Relaxed structures from a DFT study of interstitial H near the interface of amorphous HfO2 on amorphous In3GaZn2O8

They can include metastable forms and reference structures, such as a clean host or a free molecule. Learned potentials proposed many of the starting structures, and made any amorphous part.

A periodic cell (Ga10HHf40In30O160Zn20, charge -1), relaxed in r2SCAN:
261
Lattice="11 0 0 0 11 0 0 0 26.6804" pbc="T T T"
O 4.326 5.783 0.33
In 1.764 9.376 0.336
O 5.126 0.01 0.521
Ga 0.836 4.1 0.715
O 3.51 8.331 0.746
In 9.654 1.799 0.943
O 10.518 5.401 0.96
O 0.436 7.811 0.988
Zn 5.003 1.874 1.096
O 7.004 5.297 1.42
Zn 6.918 7.389 1.446
O 7.378 9.646 1.513
O 8.864 7.34 1.634
In 9.62 9.381 1.791
O 0.591 2.663 1.938
O 1.954 5.081 1.961
In 4.909 9.53 1.988
O 0.72 10.25 1.965
In 1.896 1.02 2.058
In 3.649 6.554 2.109
Zn 7.215 0.454 2.203
In 8.875 5.252 2.349
Ga 0.703 6.481 2.325
Zn 5.892 4.119 2.417
O 9.231 0.399 2.477
O 3.593 2.21 2.489
O 6.416 2.283 2.502
O 9.135 3.191 2.784
O 5.391 7.62 2.785
O 3.16 10.437 2.965
Zn 3.008 3.868 3.29
O 2.072 7.369 3.251
O 4.604 5.05 3.46
O 5.812 10.746 3.566
O 10.527 5.931 3.654
In 1.56 9.274 3.727
Zn 4.278 0.892 3.855
O 10.271 9.095 3.897
Zn 7.728 2.424 3.963
In 10.988 3.433 3.978
O 0.697 1.304 4.265
O 7.895 5.624 4.252
In 9.958 0.14 4.498
In 5.777 6.576 4.662
In 9.249 7.377 4.651
O 1.855 3.953 4.809
O 7.291 8.091 4.907
O 8.028 0.702 4.963
In 6.658 9.951 5.321
O 3.502 1.355 5.508
O 7.048 3.097 5.686
O 9.799 3.678 5.655
O 3.831 6.917 5.67
O 1.861 9.297 5.78
Ga 8.086 4.651 5.863
In 1.542 1.191 6.228
In 2.609 5.273 6.225
O 4.756 9.71 6.346
O 6.305 5.507 6.372
O 10.672 0.049 6.513
O 9.905 7.926 6.55
Ga 3.368 8.468 6.537
Ga 4.258 0.411 6.91
Zn 5.492 3.588 6.87
In 7.632 1.433 6.963
Zn 0.312 9.175 6.968
O 7.471 10.357 7.214
O 5.569 1.571 7.423
O 3.819 4.233 7.508
O 8.802 5.31 7.471
O 1.014 5.539 7.48
In 10.577 3.986 7.672
O 2.728 0.308 7.905
O 0.854 2.267 7.928
Ga 9.142 7.054 7.936
O 9.082 2.324 8.092
Zn 6.37 6.056 8.18
O 2.863 8.086 8.277
In 10.32 0.575 8.559
O 6.333 4.073 8.81
O 7.535 7.557 8.753
O 0.498 9.753 8.856
Zn 1.472 6.726 8.975
In 7.026 9.675 9.097
O 10.409 7.018 9.285
Zn 5.421 1.308 9.428
Zn 2.137 1.932 9.353
In 2.641 9.796 9.515
In 4.313 4.456 9.559
O 4.973 10.376 9.596
O 7.289 1.192 9.715
O 9.056 10.021 9.734
In 8.019 3.349 9.756
O 10.05 4.234 9.803
O 5.276 6.422 9.829
O 3.989 2.437 9.89
O 2.649 5.64 10.234
Ga 10.512 8.79 10.252
O 10.439 1.194 10.517
O 2.316 0.447 10.739
O 1.337 8.008 10.703
Ga 9.803 5.9 10.778
In 7.012 7.057 11.006
In 3.759 7.19 11.103
O 1.656 2.954 11.19
O 8.007 5.25 11.169
O 6.648 9.087 11.17
In 8.54 0.552 11.257
O 9.167 7.652 11.336
In 10.609 3.023 11.597
O 3.546 9.15 11.595
Ga 5.153 10.121 11.569
O 8.498 2.682 11.771
Zn 0.77 0.375 11.851
In 3.564 1.913 11.934
O 4.06 4.069 12.09
In 2.032 4.782 12.109
O 10.81 9.682 12.074
O 5.436 0.884 12.233
O 10.872 5.235 12.178
O 5.396 6.76 12.542
In 1.35 8.337 12.782
Zn 8.054 4.204 12.906
O 8.078 10.685 13.049
In 9.138 8.785 13.106
O 10.814 1.492 13.153
O 2.591 6.581 13.18
Ga 4.985 5.099 13.264
O 2.608 0.98 13.562
O 5.216 9.843 13.672
O 6.399 4.091 13.796
O 10.718 7.496 13.875
O 1.225 3.911 13.953
Zn 5.875 8.036 13.995
O 7.728 7.678 14.063
Hf 6.364 0.414 14.225
Zn 3.388 10.358 14.332
O 9.209 4.572 14.411
Hf 10.979 5.579 14.381
Zn 9.783 0.698 14.689
Hf 1.182 2.014 14.691
O 2.253 8.76 14.661
O 4.315 5.289 14.999
O 5.203 1.922 15.089
O 8.077 0.442 15.401
Hf 3.139 6.985 15.35
O 0.487 10.922 15.372
Zn 8.291 6.708 15.574
O 10.437 2.407 15.669
O 4.901 7.967 15.678
Hf 5.819 3.892 15.774
O 1.49 5.897 15.827
O 2.466 2.366 16.218
O 5.856 10.752 16.176
O 10.002 5.947 16.252
O 3.123 10.71 16.279
O 7.483 2.804 16.378
Hf 9.262 3.853 16.437
O 6.942 5.453 16.378
Hf 1.374 9.721 16.672
Hf 4.343 1.197 16.849
O 7.643 7.944 17.041
Hf 5.812 8.931 17.214
Hf 7.792 0.918 17.33
O 4.652 3.402 17.339
O 2.497 7.821 17.263
O 10.805 8.284 17.361
O 0.145 4.107 17.586
Hf 0.659 6.417 17.66
O 9.482 10.683 17.651
Hf 2.028 3.31 17.904
O 9.244 2.08 18.239
O 8.632 4.65 18.211
O 5.945 1.27 18.308
Hf 7.082 6.018 18.348
Hf 9.053 8.806 18.332
O 5.313 7.388 18.439
O 4.489 9.905 18.53
O 7.229 10.023 18.531
O 1.311 10.663 18.459
O 3.368 1.873 18.67
O 2.2 5.176 18.705
O 0.9 2.126 19.098
Hf 10.5 0.555 19.222
O 5.986 4.804 19.331
Hf 5.24 2.99 19.444
Hf 10.061 3.67 19.439
Hf 3.616 8.15 19.409
O 10.684 5.87 19.492
O 8.346 7.189 19.489
O 1.508 7.711 19.737
O 10.052 9.475 19.961
Hf 2.514 0.66 20.088
Hf 5.905 10.691 20.053
O 6.837 2.42 20.49
Hf 1.536 5.763 20.632
O 4.526 1.034 20.719
O 9.838 1.923 20.694
O 8.717 4.491 20.731
O 3.637 6.563 20.66
O 2.719 9.699 20.765
O 5.076 9.032 20.918
O 0.656 0.178 20.986
O 0.488 3.976 21.02
O 4.304 3.685 21.139
Hf 9.296 6.339 21.143
Hf 0.712 9.071 21.222
O 7.325 10.657 21.41
O 2.303 1.923 21.696
O 0.104 6.965 21.869
Hf 7.489 3.457 21.99
Hf 0.32 2.099 22.099
O 8.049 7.616 22.097
Hf 4.398 5.488 22.233
O 6.425 5.187 22.38
O 2.255 5.576 22.511
Hf 3.902 9.124 22.635
Hf 4.151 2.14 22.654
Hf 8.224 9.536 22.685
O 10.22 9.527 22.692
O 1.964 8.518 22.875
O 4.192 0.038 23.108
O 8.89 5.365 23.089
O 6.196 2.34 23.25
O 8.898 2.567 23.244
O 4.846 7.356 23.26
O 4.051 4.049 23.635
O 0.616 0.652 23.74
O 0.433 3.208 23.804
Hf 7.263 6.575 23.795
Hf 1.257 6.758 23.826
O 7.318 8.624 24.294
O 8.642 10.889 24.295
O 3.207 1.827 24.518
Hf 9.735 4.143 24.538
Hf 7.548 1.663 24.666
Hf 10.563 10.146 24.709
O 10.954 8.101 24.796
O 3.887 9.226 24.845
O 6.14 0.184 24.917
O 0.019 5.653 25.036
O 5.75 5.781 25
O 2.798 6.373 25.028
Hf 4.146 0.154 25.288
Hf 1.192 1.856 25.3
H 1.476 9.691 25.325
O 8.036 3.461 25.482
O 8.379 6.191 25.494
Hf 3.859 4.349 25.601
Hf 4.506 7.397 25.596
Hf 7.297 9.882 26.097
O 10.863 0.544 26.222
O 10.595 3.095 26.218
O 2.157 3.554 26.239
Zn 6.781 4.674 26.291
Hf 10.002 7.059 26.293
O 9.3 9.197 26.316
O 5.255 3.174 26.399
O 6.085 8.254 26.562
O 2.51 0.588 26.656
O 7.922 0.95 26.664

A periodic cell (Ga10HHf40In30O160Zn20, charge -1), relaxed in r2SCAN:
261
Lattice="11 0 0 0 11 0 0 0 26.6804" pbc="T T T"
O 7.912 0.959 0.005
In 1.752 9.129 0.179
O 4.089 5.757 0.302
O 5.046 0.019 0.526
Ga 0.853 4.083 0.732
In 9.636 1.851 0.935
O 10.505 5.399 0.932
O 3.565 8.347 0.879
Zn 5.094 1.874 1.086
O 0.393 7.776 1.114
O 6.971 5.328 1.446
Zn 6.896 7.428 1.432
O 7.314 9.636 1.516
O 8.845 7.357 1.592
In 9.622 9.399 1.786
In 1.909 0.911 1.889
O 0.601 2.582 1.893
O 0.727 10.176 1.863
O 1.914 5.034 2.014
In 4.901 9.55 2.039
Zn 7.228 0.444 2.243
In 3.645 6.527 2.173
In 8.869 5.276 2.34
O 3.567 2.162 2.388
Ga 0.7 6.441 2.394
O 9.231 0.4 2.47
O 6.429 2.289 2.53
Zn 5.917 4.122 2.469
O 9.146 3.205 2.759
O 5.4 7.598 2.807
O 3.13 10.45 2.985
Zn 3 3.786 3.275
O 2.07 7.326 3.317
O 4.579 5.011 3.475
O 5.791 10.772 3.583
O 10.484 5.928 3.678
In 1.535 9.259 3.679
Zn 4.223 0.909 3.843
O 10.259 9.096 3.886
Zn 7.758 2.436 3.977
In 10.992 3.378 3.972
O 7.87 5.623 4.245
O 0.662 1.293 4.284
In 9.943 0.125 4.516
In 5.78 6.579 4.678
In 9.238 7.385 4.672
O 1.851 3.932 4.795
O 7.288 8.105 4.914
O 8.017 0.703 4.962
In 6.638 9.959 5.333
O 3.489 1.383 5.508
O 9.784 3.661 5.637
O 7.04 3.101 5.686
O 3.833 6.917 5.672
O 1.84 9.305 5.747
Ga 8.083 4.653 5.859
In 1.524 1.177 6.229
In 2.602 5.267 6.205
O 4.734 9.719 6.334
O 6.308 5.511 6.38
O 10.65 0.039 6.53
Ga 3.342 8.476 6.514
O 9.899 7.938 6.559
Ga 4.244 0.423 6.902
Zn 5.485 3.593 6.874
In 7.621 1.438 6.969
Zn 0.321 9.176 6.975
O 7.454 10.363 7.219
O 5.558 1.576 7.423
O 3.813 4.245 7.503
O 8.811 5.317 7.454
O 1.007 5.534 7.463
In 10.569 3.983 7.665
O 2.717 0.304 7.897
O 0.842 2.265 7.927
Ga 9.136 7.058 7.941
O 9.071 2.33 8.092
Zn 6.353 6.063 8.187
O 2.831 8.096 8.253
In 10.306 0.577 8.567
O 6.324 4.08 8.812
O 7.527 7.558 8.754
O 0.489 9.758 8.863
Zn 1.463 6.724 8.963
In 7.017 9.677 9.103
O 10.406 7.019 9.285
Zn 5.409 1.311 9.431
Zn 2.121 1.936 9.355
In 2.633 9.796 9.515
In 4.299 4.462 9.558
O 4.964 10.379 9.597
O 7.279 1.198 9.715
O 9.045 10.026 9.736
In 8.009 3.354 9.761
O 10.037 4.239 9.801
O 5.261 6.431 9.832
O 3.975 2.441 9.886
O 2.634 5.643 10.229
Ga 10.505 8.794 10.254
O 10.424 1.201 10.522
O 2.304 0.451 10.737
O 1.333 8.014 10.703
Ga 9.791 5.903 10.779
In 6.998 7.06 11.014
In 3.74 7.19 11.114
O 1.642 2.958 11.187
O 7.994 5.254 11.172
O 6.64 9.092 11.175
In 8.526 0.558 11.263
O 9.156 7.656 11.333
In 10.595 3.03 11.605
O 3.538 9.155 11.591
Ga 5.143 10.127 11.574
O 8.484 2.688 11.775
Zn 0.759 0.383 11.854
In 3.55 1.92 11.933
O 4.048 4.077 12.087
In 2.018 4.785 12.107
O 10.796 9.689 12.071
O 5.423 0.893 12.233
O 10.859 5.239 12.177
O 5.382 6.765 12.546
In 1.336 8.346 12.782
Zn 8.037 4.208 12.912
In 9.124 8.791 13.105
O 8.066 10.693 13.055
O 10.8 1.497 13.157
O 2.575 6.586 13.174
Ga 4.971 5.103 13.268
O 2.595 0.992 13.564
O 5.204 9.854 13.674
O 6.383 4.096 13.805
O 10.704 7.502 13.873
O 1.21 3.914 13.95
Zn 5.862 8.045 13.998
O 7.714 7.684 14.061
Hf 6.346 0.43 14.233
Zn 3.375 10.371 14.337
O 9.197 4.577 14.411
Hf 10.966 5.585 14.383
Zn 9.768 0.703 14.692
Hf 1.169 2.02 14.701
O 2.242 8.772 14.653
O 4.298 5.299 14.999
O 5.186 1.937 15.1
Hf 3.118 6.995 15.349
O 8.06 0.458 15.405
O 0.47 10.927 15.375
Zn 8.279 6.722 15.578
O 10.422 2.417 15.674
O 4.883 7.977 15.677
Hf 5.799 3.908 15.787
O 1.476 5.896 15.827
O 2.442 2.381 16.232
O 5.835 10.765 16.177
O 9.99 5.957 16.252
O 3.103 10.728 16.281
O 7.469 2.822 16.382
Hf 9.251 3.865 16.439
O 6.926 5.471 16.377
Hf 1.363 9.729 16.679
Hf 4.325 1.215 16.862
O 7.627 7.958 17.045
O 2.465 7.827 17.241
Hf 5.788 8.944 17.211
Hf 7.778 0.939 17.333
O 4.618 3.422 17.344
O 10.785 8.296 17.368
O 0.135 4.123 17.6
Hf 0.653 6.432 17.665
O 9.47 10.701 17.664
Hf 2.018 3.329 17.921
O 9.228 2.099 18.244
O 8.617 4.669 18.211
O 5.934 1.297 18.32
Hf 7.075 6.04 18.347
Hf 9.038 8.82 18.337
O 5.291 7.396 18.441
O 4.469 9.917 18.522
O 7.214 10.04 18.509
O 1.291 10.668 18.468
O 3.348 1.882 18.677
O 2.201 5.201 18.724
O 0.886 2.132 19.112
Hf 10.483 0.571 19.233
O 5.968 4.834 19.315
Hf 10.027 3.693 19.443
Hf 3.633 8.147 19.447
Hf 5.202 3.044 19.478
O 10.671 5.891 19.499
O 8.337 7.21 19.49
O 1.509 7.732 19.726
O 10.028 9.481 19.988
Hf 5.906 10.731 20.018
Hf 2.492 0.656 20.083
O 6.801 2.478 20.515
Hf 1.504 5.792 20.649
O 4.509 1.039 20.712
O 9.813 1.936 20.7
O 8.701 4.526 20.743
O 3.609 6.647 20.819
O 2.72 9.707 20.771
O 5.096 9.057 20.875
O 0.633 0.184 20.997
O 0.463 3.981 21.006
O 4.263 3.722 21.16
Hf 9.281 6.381 21.162
Hf 0.709 9.06 21.223
O 7.332 10.69 21.363
O 2.293 1.909 21.709
O 0.084 7.035 21.864
Hf 7.448 3.532 22.014
Hf 0.312 2.147 22.067
O 8.004 7.652 22.079
O 6.343 5.207 22.435
O 2.096 5.523 22.525
Hf 4.292 5.547 22.467
Hf 4.164 2.109 22.611
Hf 3.968 9.11 22.598
Hf 8.222 9.56 22.642
O 2.026 8.495 22.85
O 10.222 9.473 22.767
O 4.229 0.005 23.104
O 8.828 5.419 23.094
O 6.217 2.321 23.249
O 5.07 7.462 23.241
O 8.886 2.673 23.279
O 4.117 3.881 23.625
O 0.602 0.684 23.717
O 0.435 3.254 23.799
Hf 7.177 6.65 23.804
Hf 1.49 6.846 23.951
O 8.605 10.986 24.23
O 7.377 8.697 24.288
Hf 9.734 4.239 24.525
O 3.311 6.061 24.453
O 3.21 1.791 24.564
Hf 7.522 1.727 24.696
Hf 10.462 10.301 24.695
O 3.788 9.191 24.85
O 6.136 0.2 24.943
O 0.028 5.884 24.965
O 5.769 5.764 25.078
Hf 1.179 1.916 25.242
O 0.375 8.521 25.175
Hf 4.131 0.104 25.264
O 8.114 3.498 25.542
O 8.421 6.261 25.492
Hf 3.952 4.242 25.572
Hf 4.383 7.372 25.695
H 2.282 7.43 25.775
Hf 7.247 9.886 26.093
O 10.836 0.62 26.196
O 10.632 3.16 26.191
O 2.204 3.528 26.261
Zn 6.879 4.739 26.305
Hf 10.018 7.139 26.333
O 9.246 9.216 26.292
O 5.395 3.14 26.371
O 2.367 0.228 26.477
O 6.06 8.229 26.493

A periodic cell (Ga10HHf40In30O160Zn20, net moment 1 μB), relaxed in r2SCAN:
261
Lattice="11 0 0 0 11 0 0 0 26.6804" pbc="T T T"
O 7.897 0.914 0.045
O 4.336 5.783 0.328
In 1.754 9.386 0.329
O 5.135 0.019 0.544
Ga 0.837 4.107 0.717
O 3.492 8.327 0.737
In 9.662 1.802 0.954
O 10.514 5.412 0.96
O 0.4 7.837 1.006
Zn 4.955 1.892 1.086
O 7.007 5.329 1.422
Zn 6.922 7.408 1.477
O 7.391 9.608 1.522
O 8.849 7.349 1.661
In 9.671 9.373 1.783
O 0.587 2.672 1.946
O 1.95 5.09 1.959
In 4.851 9.528 1.985
O 0.729 10.262 1.972
Zn 7.178 0.471 2.079
In 1.892 1.03 2.078
In 3.647 6.549 2.102
Ga 0.701 6.489 2.33
Zn 5.894 4.125 2.395
In 8.878 5.242 2.36
O 9.189 0.373 2.464
O 3.588 2.221 2.496
O 6.412 2.284 2.489
O 9.124 3.177 2.782
O 5.382 7.632 2.779
O 3.158 10.45 2.99
O 2.074 7.382 3.238
Zn 3.009 3.88 3.301
O 4.613 5.051 3.448
O 5.836 10.761 3.499
O 10.521 5.938 3.653
In 1.556 9.278 3.742
Zn 4.299 0.904 3.853
O 10.275 9.097 3.896
Zn 7.708 2.407 3.963
In 10.99 3.425 3.985
O 0.689 1.292 4.258
O 7.891 5.62 4.255
In 9.942 0.135 4.501
In 5.77 6.576 4.663
In 9.242 7.381 4.654
O 1.853 3.965 4.809
O 7.282 8.095 4.881
O 8.016 0.703 4.967
In 6.659 9.959 5.294
O 3.506 1.364 5.496
O 7.051 3.094 5.692
O 9.801 3.675 5.653
O 3.829 6.921 5.66
O 1.857 9.305 5.787
Ga 8.095 4.644 5.862
In 1.544 1.17 6.227
In 2.613 5.277 6.233
O 4.751 9.725 6.295
O 6.3 5.501 6.373
O 10.665 0.046 6.51
O 9.9 7.928 6.547
Ga 3.372 8.476 6.532
Ga 4.262 0.417 6.902
Zn 5.502 3.592 6.874
In 7.632 1.425 6.983
Zn 0.307 9.173 6.975
O 7.448 10.351 7.202
O 5.564 1.584 7.419
O 3.834 4.242 7.51
O 8.806 5.31 7.463
O 1.019 5.539 7.486
In 10.582 3.983 7.676
O 2.734 0.3 7.893
O 0.862 2.263 7.92
Ga 9.145 7.053 7.937
O 9.091 2.327 8.088
Zn 6.371 6.056 8.186
O 2.87 8.088 8.269
In 10.329 0.579 8.562
O 7.537 7.553 8.748
O 6.337 4.074 8.806
O 0.503 9.756 8.855
Zn 1.476 6.73 8.983
In 7.028 9.668 9.092
O 10.413 7.02 9.282
Zn 5.422 1.306 9.432
Zn 2.135 1.937 9.355
In 2.646 9.795 9.514
In 4.32 4.457 9.573
O 4.975 10.375 9.587
O 7.294 1.194 9.694
O 9.059 10.024 9.724
In 8.024 3.356 9.755
O 10.055 4.237 9.801
O 5.281 6.421 9.834
O 3.989 2.437 9.886
O 2.652 5.643 10.235
Ga 10.514 8.794 10.253
O 10.442 1.194 10.521
O 2.316 0.45 10.732
O 1.339 8.011 10.7
Ga 9.808 5.904 10.78
In 7.017 7.059 11.015
In 3.765 7.19 11.111
In 8.536 0.554 11.249
O 1.658 2.954 11.189
O 8.013 5.252 11.167
O 6.651 9.089 11.165
O 9.171 7.657 11.333
In 10.61 3.026 11.598
O 3.548 9.153 11.59
Ga 5.155 10.121 11.566
O 8.498 2.682 11.765
Zn 0.776 0.38 11.854
In 3.567 1.914 11.932
O 4.066 4.072 12.083
In 2.035 4.783 12.11
O 10.816 9.686 12.074
O 5.44 0.884 12.224
O 10.874 5.234 12.178
O 5.401 6.762 12.545
In 1.352 8.336 12.784
Zn 8.057 4.204 12.904
O 8.081 10.69 13.044
In 9.143 8.789 13.107
O 10.814 1.496 13.155
O 2.598 6.584 13.179
Ga 4.99 5.099 13.263
O 2.606 0.978 13.557
O 5.217 9.846 13.671
O 6.402 4.088 13.793
O 10.72 7.496 13.875
O 1.228 3.913 13.954
Zn 5.879 8.04 13.997
O 7.731 7.682 14.061
Hf 6.368 0.414 14.223
Zn 3.389 10.357 14.332
O 9.209 4.574 14.411
Hf 10.979 5.579 14.382
Zn 9.783 0.701 14.685
Hf 1.187 2.015 14.691
O 2.252 8.759 14.668
O 4.319 5.289 14.998
O 5.203 1.92 15.086
O 8.081 0.431 15.401
Hf 3.144 6.984 15.352
O 0.489 10.929 15.374
Zn 8.292 6.71 15.571
O 10.434 2.412 15.665
O 4.904 7.969 15.679
Hf 5.822 3.889 15.769
O 1.492 5.901 15.83
O 2.467 2.366 16.22
O 5.861 10.754 16.179
O 10.001 5.947 16.256
O 3.125 10.71 16.281
O 7.484 2.797 16.378
Hf 9.256 3.857 16.437
O 6.954 5.444 16.378
Hf 1.375 9.723 16.668
Hf 4.346 1.197 16.846
O 7.643 7.94 17.044
Hf 5.814 8.931 17.214
Hf 7.793 0.912 17.328
O 4.66 3.4 17.34
O 2.506 7.819 17.275
O 10.809 8.283 17.362
O 0.142 4.103 17.588
Hf 0.657 6.415 17.658
O 9.485 10.678 17.653
Hf 2.025 3.307 17.906
O 9.245 2.073 18.245
O 8.63 4.643 18.22
O 5.946 1.267 18.312
Hf 7.079 6.016 18.348
Hf 9.054 8.802 18.33
O 5.312 7.384 18.438
O 4.49 9.902 18.535
O 7.232 10.02 18.533
O 1.312 10.66 18.462
O 3.368 1.874 18.672
O 2.197 5.172 18.709
O 0.897 2.123 19.105
Hf 10.499 0.55 19.225
O 5.989 4.8 19.341
Hf 5.239 2.986 19.439
Hf 10.062 3.663 19.439
Hf 3.609 8.145 19.392
O 10.683 5.865 19.497
O 8.346 7.184 19.491
O 1.5 7.708 19.74
O 10.05 9.47 19.967
Hf 2.515 0.652 20.082
Hf 5.908 10.691 20.051
O 6.831 2.409 20.497
Hf 1.535 5.759 20.63
O 4.524 1.029 20.723
O 9.836 1.919 20.705
O 8.722 4.484 20.741
O 3.633 6.565 20.657
O 2.721 9.69 20.765
O 5.085 9.035 20.926
O 0.66 0.174 20.99
O 0.49 3.972 21.026
O 4.303 3.68 21.139
Hf 9.298 6.336 21.135
Hf 0.713 9.068 21.219
O 7.332 10.663 21.411
O 2.307 1.918 21.697
O 0.102 6.963 21.877
Hf 7.488 3.45 21.985
Hf 0.329 2.099 22.092
O 8.053 7.616 22.101
Hf 4.396 5.483 22.219
O 6.424 5.182 22.379
O 2.257 5.573 22.512
Hf 4.146 2.136 22.649
Hf 3.905 9.122 22.626
Hf 8.221 9.536 22.68
O 10.214 9.536 22.7
O 1.965 8.516 22.878
O 4.189 0.037 23.118
O 8.886 5.358 23.1
O 6.195 2.341 23.268
O 8.876 2.563 23.268
O 4.842 7.349 23.264
O 4.052 4.048 23.634
O 0.618 0.649 23.749
O 0.424 3.2 23.809
Hf 7.261 6.564 23.779
Hf 1.26 6.759 23.816
O 7.3 8.62 24.292
O 8.623 10.884 24.321
O 3.205 1.828 24.526
Hf 9.734 4.135 24.543
Hf 7.529 1.675 24.674
Hf 10.563 10.148 24.704
O 10.962 8.102 24.799
O 6.136 0.183 24.928
O 3.895 9.224 24.851
O 0.018 5.652 25.033
O 5.756 5.782 25.001
O 2.802 6.373 25.033
Hf 4.143 0.152 25.288
Hf 1.192 1.857 25.304
H 1.477 9.7 25.317
O 8.052 3.439 25.535
O 8.372 6.192 25.499
Hf 3.86 4.348 25.596
Hf 4.505 7.391 25.584
Hf 7.303 9.861 26.053
O 10.856 0.545 26.232
O 10.603 3.097 26.229
O 2.161 3.555 26.246
Zn 6.795 4.693 26.29
Hf 10.003 7.052 26.277
O 9.296 9.186 26.316
O 5.267 3.179 26.397
O 6.089 8.264 26.587
O 2.515 0.586 26.671
